Relaxed structures from a DFT study of MoO2Cl2 adsorbed on bare wurtzite ZnO(10-10)

They can include metastable forms and reference structures, such as a clean host or a free molecule. Learned potentials proposed many of the starting structures, and made any amorphous part.

A slab (Cl2MoO66Zn64), relaxed in r2SCAN+rVV10 with the first 64 atoms held:
133
Lattice="12.9027 0 0 0 10.3924 0 0 0 30" pbc="T T F"
O 1.611 1.972 5
O 4.837 1.972 5
O 8.062 1.972 5
O 11.288 1.972 5
O 1.611 7.168 5
O 4.837 7.168 5
O 8.062 7.168 5
O 11.288 7.168 5
Zn 1.607 0.163 5.344
Zn 4.833 0.163 5.344
Zn 8.059 0.163 5.344
Zn 11.284 0.163 5.344
Zn 1.607 5.359 5.344
Zn 4.833 5.359 5.344
Zn 8.059 5.359 5.344
Zn 11.284 5.359 5.344
Zn 3.224 2.578 5.815
Zn 6.45 2.578 5.815
Zn 9.675 2.578 5.815
Zn 12.901 2.578 5.815
Zn 3.224 7.774 5.815
Zn 6.45 7.774 5.815
Zn 9.675 7.774 5.815
Zn 12.901 7.774 5.815
O 3.22 4.541 5.964
O 6.446 4.541 5.964
O 9.671 4.541 5.964
O 12.897 4.541 5.964
O 3.22 9.737 5.964
O 6.446 9.737 5.964
O 9.671 9.737 5.964
O 12.897 9.737 5.964
O 0.003 1.941 7.765
O 3.228 1.941 7.765
O 6.454 1.941 7.765
O 9.68 1.941 7.765
O 0.003 7.137 7.765
O 3.228 7.137 7.765
O 6.454 7.137 7.765
O 9.68 7.137 7.765
Zn -0.001 5.179 7.878
Zn 3.225 5.179 7.878
Zn 6.45 5.179 7.878
Zn 9.676 5.179 7.878
Zn -0.001 10.376 7.878
Zn 3.225 10.376 7.878
Zn 6.45 10.376 7.878
Zn 9.676 10.376 7.878
Zn 1.616 2.556 8.675
Zn 4.841 2.556 8.675
Zn 8.067 2.556 8.675
Zn 11.293 2.556 8.675
Zn 1.616 7.752 8.675
Zn 4.841 7.752 8.675
Zn 8.067 7.752 8.675
Zn 11.293 7.752 8.675
O 1.612 4.53 8.758
O 4.838 4.53 8.758
O 8.064 4.53 8.758
O 11.289 4.53 8.758
O 1.612 9.726 8.758
O 4.838 9.726 8.758
O 8.064 9.726 8.758
O 11.289 9.726 8.758
O 4.828 1.938 10.55
O 8.08 1.935 10.546
O 1.625 1.944 10.578
O 11.279 1.953 10.578
Zn 4.818 5.164 10.625
Zn 8.08 5.179 10.606
Zn 11.29 5.156 10.639
O 1.615 7.124 10.564
O 4.849 7.132 10.567
O 8.072 7.137 10.553
O 11.273 7.129 10.569
Zn 1.618 10.357 10.643
Zn 4.824 10.357 10.633
Zn 8.066 10.355 10.633
Zn 11.303 10.366 10.632
Zn 1.617 5.147 10.654
Zn 6.459 2.564 11.42
Zn 12.898 7.771 11.443
Zn 0.003 2.582 11.453
Zn 3.245 2.574 11.49
Zn 9.654 2.563 11.492
O 6.469 4.536 11.5
Zn 3.231 7.774 11.452
Zn 6.473 7.789 11.46
Zn 9.659 7.798 11.474
O 0.003 9.733 11.544
O 6.445 9.738 11.51
O 9.688 9.754 11.53
O 3.235 4.537 11.571
O 9.657 4.535 11.562
O 12.895 4.542 11.562
O 3.223 9.735 11.557
O 6.449 1.941 13.269
Zn 6.385 5.195 13.325
O 6.496 7.136 13.348
O 0.001 1.943 13.373
O 3.278 1.957 13.414
O 9.649 1.969 13.41
Zn 9.719 5.204 13.416
O 3.237 7.116 13.363
O 9.634 7.144 13.364
O 12.898 7.13 13.361
Zn 6.429 10.356 13.44
Zn 3.248 5.148 13.533
Zn -0.001 5.165 13.518
Zn 0.005 10.36 13.494
Zn 3.239 10.374 13.511
Zn 9.693 10.354 13.465
Zn 1.633 2.733 13.995
Zn 11.293 2.744 14.012
Zn 1.621 7.944 13.971
Zn 4.864 7.922 13.978
Zn 11.269 7.933 13.978
Zn 4.918 2.72 14.118
Zn 8.022 2.371 14.309
O 1.616 4.551 14.316
O 4.902 4.573 14.325
O 11.256 4.567 14.317
Zn 8.059 7.947 14.287
O 4.848 9.736 14.3
O 1.619 9.757 14.301
O 8.058 9.81 14.25
O 11.292 9.75 14.295
O 8.033 4.512 14.401
O 8.085 6.771 15.883
Mo 7.839 5.08 16.217
Cl 7.035 2.474 16.333
O 9.184 4.621 17.093
Cl 6.038 5.299 17.587

A slab (Cl2MoO66Zn64), relaxed in r2SCAN+rVV10 with the first 64 atoms held:
133
Lattice="12.9027 0 0 0 10.3924 0 0 0 30" pbc="T T F"
O 1.611 1.972 5
O 4.837 1.972 5
O 8.062 1.972 5
O 11.288 1.972 5
O 1.611 7.168 5
O 4.837 7.168 5
O 8.062 7.168 5
O 11.288 7.168 5
Zn 1.607 0.163 5.344
Zn 4.833 0.163 5.344
Zn 8.059 0.163 5.344
Zn 11.284 0.163 5.344
Zn 1.607 5.359 5.344
Zn 4.833 5.359 5.344
Zn 8.059 5.359 5.344
Zn 11.284 5.359 5.344
Zn 3.224 2.578 5.815
Zn 6.45 2.578 5.815
Zn 9.675 2.578 5.815
Zn 12.901 2.578 5.815
Zn 3.224 7.774 5.815
Zn 6.45 7.774 5.815
Zn 9.675 7.774 5.815
Zn 12.901 7.774 5.815
O 3.22 4.541 5.964
O 6.446 4.541 5.964
O 9.671 4.541 5.964
O 12.897 4.541 5.964
O 3.22 9.737 5.964
O 6.446 9.737 5.964
O 9.671 9.737 5.964
O 12.897 9.737 5.964
O 0.003 1.941 7.765
O 3.228 1.941 7.765
O 6.454 1.941 7.765
O 9.68 1.941 7.765
O 0.003 7.137 7.765
O 3.228 7.137 7.765
O 6.454 7.137 7.765
O 9.68 7.137 7.765
Zn -0.001 5.179 7.878
Zn 3.225 5.179 7.878
Zn 6.45 5.179 7.878
Zn 9.676 5.179 7.878
Zn -0.001 10.376 7.878
Zn 3.225 10.376 7.878
Zn 6.45 10.376 7.878
Zn 9.676 10.376 7.878
Zn 1.616 2.556 8.675
Zn 4.841 2.556 8.675
Zn 8.067 2.556 8.675
Zn 11.293 2.556 8.675
Zn 1.616 7.752 8.675
Zn 4.841 7.752 8.675
Zn 8.067 7.752 8.675
Zn 11.293 7.752 8.675
O 1.612 4.53 8.758
O 4.838 4.53 8.758
O 8.064 4.53 8.758
O 11.289 4.53 8.758
O 1.612 9.726 8.758
O 4.838 9.726 8.758
O 8.064 9.726 8.758
O 11.289 9.726 8.758
O 4.825 1.935 10.546
O 8.077 1.938 10.55
O 11.28 1.944 10.577
O 1.626 1.953 10.578
Zn 1.613 5.156 10.639
Zn 4.824 5.179 10.606
Zn 8.086 5.164 10.625
O 1.632 7.129 10.569
O 4.833 7.137 10.553
O 8.056 7.132 10.567
O 11.29 7.124 10.564
Zn 1.601 10.366 10.632
Zn 4.838 10.355 10.633
Zn 8.08 10.357 10.633
Zn 11.286 10.357 10.643
Zn 11.287 5.147 10.654
Zn 6.446 2.564 11.42
Zn 0.008 7.771 11.444
Zn 0 2.582 11.454
Zn 3.251 2.563 11.492
Zn 9.66 2.574 11.489
O 6.435 4.536 11.5
Zn 3.246 7.798 11.474
Zn 6.432 7.789 11.46
Zn 9.674 7.774 11.452
O 6.459 9.738 11.51
O 12.901 9.733 11.544
O 3.216 9.754 11.53
O 0.009 4.542 11.562
O 3.247 4.535 11.562
O 9.669 4.537 11.571
O 9.68 9.735 11.557
O 6.456 1.941 13.269
Zn 6.52 5.196 13.326
O 6.409 7.136 13.348
O 0.002 1.943 13.373
O 3.255 1.968 13.41
O 9.627 1.957 13.413
Zn 3.185 5.204 13.416
O 0.007 7.13 13.361
O 3.271 7.144 13.364
O 9.668 7.116 13.363
Zn 6.476 10.356 13.44
Zn 9.656 5.148 13.533
Zn 0.003 5.165 13.519
Zn 3.212 10.354 13.465
Zn 9.665 10.374 13.511
Zn 12.899 10.36 13.494
Zn 1.612 2.744 14.012
Zn 11.272 2.733 13.995
Zn 1.635 7.932 13.978
Zn 8.04 7.922 13.978
Zn 11.283 7.944 13.971
Zn 7.988 2.72 14.116
O 4.846 9.81 14.25
Zn 4.883 2.371 14.309
O 1.648 4.567 14.317
O 8.002 4.573 14.325
O 11.288 4.551 14.316
Zn 4.846 7.947 14.287
O 8.056 9.735 14.3
O 1.612 9.75 14.295
O 11.285 9.757 14.301
O 4.871 4.511 14.4
O 4.82 6.771 15.883
Mo 5.063 5.079 16.217
Cl 5.865 2.473 16.334
O 3.716 4.622 17.091
Cl 6.862 5.296 17.589

A slab (Cl2MoO66Zn64), relaxed in r2SCAN+rVV10 with the first 64 atoms held:
133
Lattice="12.9027 0 0 0 10.3924 0 0 0 30" pbc="T T F"
O 1.611 1.972 5
O 4.837 1.972 5
O 8.062 1.972 5
O 11.288 1.972 5
O 1.611 7.168 5
O 4.837 7.168 5
O 8.062 7.168 5
O 11.288 7.168 5
Zn 1.607 0.163 5.344
Zn 4.833 0.163 5.344
Zn 8.059 0.163 5.344
Zn 11.284 0.163 5.344
Zn 1.607 5.359 5.344
Zn 4.833 5.359 5.344
Zn 8.059 5.359 5.344
Zn 11.284 5.359 5.344
Zn 3.224 2.578 5.815
Zn 6.45 2.578 5.815
Zn 9.675 2.578 5.815
Zn 12.901 2.578 5.815
Zn 3.224 7.774 5.815
Zn 6.45 7.774 5.815
Zn 9.675 7.774 5.815
Zn 12.901 7.774 5.815
O 3.22 4.541 5.964
O 6.446 4.541 5.964
O 9.671 4.541 5.964
O 12.897 4.541 5.964
O 3.22 9.737 5.964
O 6.446 9.737 5.964
O 9.671 9.737 5.964
O 12.897 9.737 5.964
O 0.003 1.941 7.765
O 3.228 1.941 7.765
O 6.454 1.941 7.765
O 9.68 1.941 7.765
O 0.003 7.137 7.765
O 3.228 7.137 7.765
O 6.454 7.137 7.765
O 9.68 7.137 7.765
Zn -0.001 5.179 7.878
Zn 3.225 5.179 7.878
Zn 6.45 5.179 7.878
Zn 9.676 5.179 7.878
Zn -0.001 10.376 7.878
Zn 3.225 10.376 7.878
Zn 6.45 10.376 7.878
Zn 9.676 10.376 7.878
Zn 1.616 2.556 8.675
Zn 4.841 2.556 8.675
Zn 8.067 2.556 8.675
Zn 11.293 2.556 8.675
Zn 1.616 7.752 8.675
Zn 4.841 7.752 8.675
Zn 8.067 7.752 8.675
Zn 11.293 7.752 8.675
O 1.612 4.53 8.758
O 4.838 4.53 8.758
O 8.064 4.53 8.758
O 11.289 4.53 8.758
O 1.612 9.726 8.758
O 4.838 9.726 8.758
O 8.064 9.726 8.758
O 11.289 9.726 8.758
O 1.67 1.917 10.525
O 11.234 1.913 10.525
O 4.811 1.972 10.602
O 8.087 1.968 10.601
Zn 1.694 5.202 10.577
Zn 11.216 5.206 10.577
O 4.829 7.118 10.569
O 8.093 7.122 10.579
O 1.619 7.152 10.565
O 11.297 7.155 10.574
Zn 1.643 10.339 10.633
Zn 11.266 10.335 10.633
Zn 4.845 10.377 10.635
Zn 8.059 10.373 10.634
Zn 4.813 5.142 10.677
Zn 8.072 5.146 10.666
Zn 0 2.509 11.311
O 12.901 4.485 11.282
Zn 6.456 7.765 11.443
Zn 3.181 2.577 11.548
Zn 6.449 2.59 11.462
Zn 9.718 2.571 11.537
Zn 0.011 7.809 11.496
Zn 3.22 7.792 11.49
Zn 9.702 7.787 11.511
O 0.003 9.745 11.479
O 6.452 9.733 11.535
O 9.655 9.746 11.55
O 9.712 4.546 11.627
O 6.448 4.551 11.583
O 3.251 9.754 11.553
O 3.18 4.55 11.653
Zn 0.058 5.141 13.004
O 0.009 2.001 13.149
O 0.036 7.056 13.346
Zn 0.015 0.016 13.398
O 6.447 1.955 13.391
O 3.201 7.113 13.366
O 6.462 7.137 13.375
O 9.75 7.117 13.413
Zn 3.215 0.012 13.495
O 3.114 2.027 13.497
O 9.77 2.01 13.484
Zn 6.438 5.17 13.548
Zn 9.719 5.172 13.54
Zn 6.454 10.359 13.483
Zn 9.685 10.384 13.485
Zn 3.139 5.174 13.604
Zn 4.816 2.736 14.017
Zn 8.078 2.734 14.015
Zn 4.816 7.947 13.964
Zn 8.105 7.936 13.972
Zn 1.618 7.91 14.238
O 1.597 9.762 14.202
O 11.317 9.778 14.2
Zn 11.442 2.453 14.347
O 4.787 4.561 14.336
O 8.101 4.562 14.327
Zn 11.348 7.928 14.271
O 4.831 9.769 14.28
O 8.073 9.759 14.28
Zn 1.45 2.555 14.353
O 11.531 4.528 14.422
O 1.309 4.599 14.464
Mo 12.726 5.407 15.709
O 11.693 6.806 15.878
Cl -0.001 1.868 16.071
Cl 1.737 6.83 16.325
O 12.61 4.605 17.162
